Relaxed crystal structures

ZnSbCl7 (R3m), relaxed in r2SCAN+rVV10:
{"group": "R3m", "cell": {"a": 6.923, "c": 18.538}, "sites": [["Zn", "3a", 0, 0, 0], ["Sb", "3a", 0, 0, 0.3558], ["Cl", "3a", 0, 0, 0.1141], ["Cl", "9b", 0.166, 0.834, 0.4198], ["Cl", "9b", 0.172, 0.828, 0.9361]]}

ZnSbCl7 (P21), relaxed in r2SCAN+rVV10:
{"group": "P2_1", "cell": {"a": 6.24, "b": 5.99, "c": 12.883, "beta": 103.93}, "sites": [["Zn", "2a", 0.176, 0.125, 0.007], ["Sb", "2a", 0.6519, 0.252, 0.3005], ["Cl", "2a", 0.1678, 0.501, -0.0033], ["Cl", "2a", 0.4242, -0.006, 0.1518], ["Cl", "2a", 0.7335, 0.5006, 0.1465], ["Cl", "2a", 0.9474, 0.0282, 0.2835], ["Cl", "2a", 0.3376, 0.4749, 0.2785], ["Cl", "2a", 0.5482, 0.0192, 0.4237], ["Cl", "2a", 0.8751, 0.4929, 0.4205]]}

ZnSbCl7 (C2/c), relaxed in r2SCAN+rVV10:
{"group": "C2/c", "cell": {"a": 7.245, "b": 10.455, "c": 25.072, "beta": 98.64}, "sites": [["Zn", "4e", 0, 1.0142, 0.25], ["Zn", "4e", 0, 0.5158, 0.25], ["Sb", "8f", 0.3272, 0.1314, 0.3996], ["Cl", "8f", 0.2484, 0.8883, 0.2458], ["Cl", "8f", 0.0426, 0.1484, 0.323], ["Cl", "8f", 0.534, 0.1492, 0.3233], ["Cl", "8f", 0.3236, 0.3545, 0.3954], ["Cl", "8f", 0.3222, 0.911, 0.3851], ["Cl", "8f", 0.1125, 0.1218, 0.4596], ["Cl", "8f", 0.6022, 0.127, 0.4607]]}

ZnSbCl7 (C2/m), relaxed in r2SCAN+rVV10:
{"group": "C2/m", "cell": {"a": 11.944, "b": 7.213, "c": 11.771, "beta": 95.32}, "sites": [["Zn", "4i", 0.0862, 0, 0.1019], ["Sb", "4i", 0.3277, 0, 0.2871], ["Cl", "4i", 0.1026, 0, 0.9102], ["Cl", "8j", 0.1854, 0.2328, 0.196], ["Cl", "4i", 0.4061, 0, 0.1089], ["Cl", "4i", 0.2206, 0, 0.4438], ["Cl", "8j", 0.4416, 0.2437, 0.3571]]}

ZnSbCl7 (P-1), relaxed in r2SCAN+rVV10:
{"group": "P-1", "cell": {"a": 6.355, "b": 6.835, "c": 12.991, "alpha": 105.9, "beta": 89.97, "gamma": 117.99}, "sites": [["Zn", "2i", 0.0494, 0.9437, 0.1], ["Sb", "2i", 0.1217, 0.7272, 0.3031], ["Cl", "2i", 0.2654, 0.2508, 0.0389], ["Cl", "2i", 0.2851, 0.7854, 0.1268], ["Cl", "2i", 0.901, 0.9317, 0.2588], ["Cl", "2i", 0.4425, 0.1009, 0.3888], ["Cl", "2i", 0.7996, 0.3765, 0.1881], ["Cl", "2i", 0.3419, 0.5446, 0.325], ["Cl", "2i", 0.9309, 0.6935, 0.4547]]}

ZnSbCl7 (P21/c), relaxed in r2SCAN+rVV10:
{"group": "P2_1/c", "cell": {"a": 6.387, "b": 24.276, "c": 6.8, "beta": 115.8}, "sites": [["Zn", "4e", -0.0235, 0.2888, 0.1511], ["Sb", "4e", 0.6619, 0.4012, 0.8499], ["Cl", "4e", 0.1283, 0.2758, 0.5146], ["Cl", "4e", 0.5911, 0.3093, 0.0085], ["Cl", "4e", 0.0842, 0.3739, 0.0739], ["Cl", "4e", 0.683, 0.442, 0.1692], ["Cl", "4e", 0.672, 0.3437, 0.573], ["Cl", "4e", 0.2629, 0.4152, 0.6588], ["Cl", "4e", 0.7805, 0.4786, 0.725]]}

ZnSbCl7 (C2), relaxed in r2SCAN+rVV10:
{"group": "C2", "cell": {"a": 7.307, "b": 10.265, "c": 50.326, "beta": 93.99}, "sites": [["Zn", "4c", 0.0178, 0, 0.0367], ["Zn", "4c", 0.5173, 0, 0.0367], ["Zn", "4c", 0.0584, -0.0016, 0.1102], ["Zn", "4c", 0.5471, -0.0021, 0.1102], ["Sb", "4c", 0.3375, 0.1182, 0.1841], ["Sb", "4c", 0.1385, 0.8637, 0.2829], ["Sb", "4c", 0.1814, 0.8639, 0.362], ["Sb", "4c", 0.9806, 0.6135, 0.4605], ["Cl", "2a", 0, 0.1294, 0], ["Cl", "2a", 0, 0.6294, 0], ["Cl", "4c", 0.2673, 0.8686, 0.0363], ["Cl", "4c", 0.7676, 0.8693, 0.0368], ["Cl", "4c", 0.0374, 0.1288, 0.0735], ["Cl", "4c", 0.5329, 0.1286, 0.0735], ["Cl", "4c", 0.3017, 0.8642, 0.1085], ["Cl", "4c", 0.8029, 0.8739, 0.1101], ["Cl", "4c", 0.0754, 0.1329, 0.1464], ["Cl", "4c", 0.5647, 0.1315, 0.1466], ["Cl", "4c", 0.3382, 0.3452, 0.181], ["Cl", "4c", 0.3324, 0.8933, 0.1777], ["Cl", "4c", 0.109, 0.1164, 0.214], ["Cl", "4c", 0.5938, 0.1112, 0.2141], ["Cl", "4c", 0.3696, 0.8606, 0.2535], ["Cl", "4c", 0.8749, 0.8667, 0.2544], ["Cl", "4c", 0.1435, 0.09, 0.287], ["Cl", "4c", 0.1381, 0.6375, 0.2871], ["Cl", "4c", 0.3896, 0.8626, 0.3222], ["Cl", "4c", 0.9305, 0.8651, 0.3228], ["Cl", "4c", 0.1817, 0.0902, 0.358], ["Cl", "4c", 0.1772, 0.6376, 0.358], ["Cl", "4c", 0.4443, 0.8615, 0.3908], ["Cl", "4c", 0.9494, 0.8664, 0.3913], ["Cl", "4c", 0.2142, 0.6115, 0.4314], ["Cl", "4c", 0.7191, 0.6156, 0.4315], ["Cl", "4c", 0.9841, 0.8398, 0.4645], ["Cl", "4c", 0.9813, 0.3871, 0.4645], ["Cl", "4c", 0.2297, 0.6133, 0.5]]}

ZnSbCl7 (C2/m), relaxed in r2SCAN+rVV10:
{"group": "C2/m", "cell": {"a": 6.146, "b": 25.02, "c": 6.18, "beta": 70.91}, "sites": [["Zn", "4g", 0, 0.064, 0], ["Sb", "4g", 0, 0.3531, 0], ["Cl", "4i", 0.784, 0, 0.2542], ["Cl", "8j", 0.262, 0.076, 0.2329], ["Cl", "8j", 0.7487, 0.1402, 0.2314], ["Cl", "8j", 0.2704, 0.2104, 0.247]]}

ZnSbCl7 (C2/m), relaxed in r2SCAN+rVV10:
{"group": "C2/m", "cell": {"a": 6.055, "b": 24.79, "c": 5.729, "beta": 87.45}, "sites": [["Zn", "4g", 0, 0.0674, 0], ["Sb", "4h", 0, 0.3581, 0.5], ["Cl", "4i", 0.8334, 0, 0.2269], ["Cl", "8j", 0.3441, 0.0706, 0.2715], ["Cl", "8j", 0.8369, 0.1423, 0.241], ["Cl", "8j", 0.3424, 0.2072, 0.267]]}

ZnSbCl7 (Fddd), relaxed in r2SCAN+rVV10:
{"group": "Fddd", "origin": 1, "cell": {"a": 7.07, "b": 50.001, "c": 10.111}, "sites": [["Zn", "16f", 0, 0.032, 0], ["Sb", "16f", 0, 0.1767, 0], ["Cl", "16e", 0.2386, 0, 0], ["Cl", "32h", 0.009, 0.0382, 0.2471], ["Cl", "32h", 0.7568, 0.0701, 0.9884], ["Cl", "32h", 0.0096, 0.1052, 0.2584]]}

ZnSbCl7 (P-1), relaxed in r2SCAN+rVV10:
{"group": "P-1", "cell": {"a": 6.148, "b": 12.877, "c": 6.841, "alpha": 59.56, "beta": 89.62, "gamma": 103.76}, "sites": [["Zn", "2i", 0.0678, 0.1289, -0.0028], ["Sb", "2i", 0.6483, 0.2944, 0], ["Cl", "2i", 0.8286, 0.93, 0.2527], ["Cl", "2i", 0.3808, 0.0857, 0.2292], ["Cl", "2i", 0.2203, 0.7791, 0.2347], ["Cl", "2i", 0.9277, 0.2142, 0.2364], ["Cl", "2i", 0.6466, 0.6532, 0.2368], ["Cl", "2i", 0.5193, 0.3505, 0.2441], ["Cl", "2i", 0.1031, 0.5076, 0.2454]]}

ZnSbCl7 (P-1), relaxed in r2SCAN+rVV10:
{"group": "P-1", "cell": {"a": 6.132, "b": 12.893, "c": 7.255, "alpha": 66.41, "beta": 71.66, "gamma": 103.69}, "sites": [["Zn", "2i", 0.0648, 0.1287, -0.0025], ["Sb", "2i", 0.6466, 0.294, 0.0008], ["Cl", "2i", 0.7358, 0.9312, 0.2463], ["Cl", "2i", 0.2959, 0.0874, 0.2282], ["Cl", "2i", 0.1398, 0.7801, 0.2334], ["Cl", "2i", 0.8451, 0.2142, 0.2316], ["Cl", "2i", 0.5635, 0.6537, 0.233], ["Cl", "2i", 0.4316, 0.352, 0.2424], ["Cl", "2i", 0.0151, 0.5107, 0.2378]]}

ZnSbCl7 (C2), relaxed in r2SCAN+rVV10:
{"group": "C2", "cell": {"a": 43.677, "b": 10.667, "c": 6.228, "beta": 70.1}, "sites": [["Zn", "2a", 0, 0.015, 0], ["Zn", "2a", 0, 0.3155, 0], ["Zn", "4c", 0.0573, 0.4984, -0.003], ["Zn", "4c", 0.2121, 0.4828, 0.0037], ["Sb", "4c", 0.0722, 0.8293, 0.0107], ["Sb", "4c", 0.1406, 0.3122, 0.0109], ["Sb", "4c", 0.2118, 0.8262, 0.0135], ["Cl", "4c", 0.0375, -0.0138, 0.2438], ["Cl", "4c", 0.038, 0.3331, 0.2171], ["Cl", "4c", 0.0364, 0.6703, 0.2545], ["Cl", "4c", 0.1114, 0.4774, 0.2422], ["Cl", "4c", 0.1042, 0.8205, 0.2447], ["Cl", "4c", 0.1107, 0.1589, 0.2556], ["Cl", "4c", 0.1809, -0.0215, 0.2579], ["Cl", "4c", 0.1786, 0.3266, 0.2381], ["Cl", "4c", 0.1819, 0.6578, 0.2579], ["Cl", "4c", 0.2499, 0.4739, 0.2362], ["Cl", "4c", 0.249, 0.8248, 0.2322], ["Cl", "4c", 0.2542, 0.157, 0.2192], ["Cl", "4c", 0.3212, -0.0191, 0.2263], ["Cl", "4c", 0.3195, 0.3243, 0.2211], ["Cl", "4c", 0.3227, 0.6682, 0.2314], ["Cl", "4c", 0.3927, 0.469, 0.2449], ["Cl", "4c", 0.3892, 0.8255, 0.239], ["Cl", "4c", 0.3993, 0.1484, 0.2128], ["Cl", "4c", 0.4666, -0.0184, 0.2637], ["Cl", "4c", 0.4634, 0.3284, 0.2149], ["Cl", "4c", 0.4682, 0.6538, 0.2534]]}
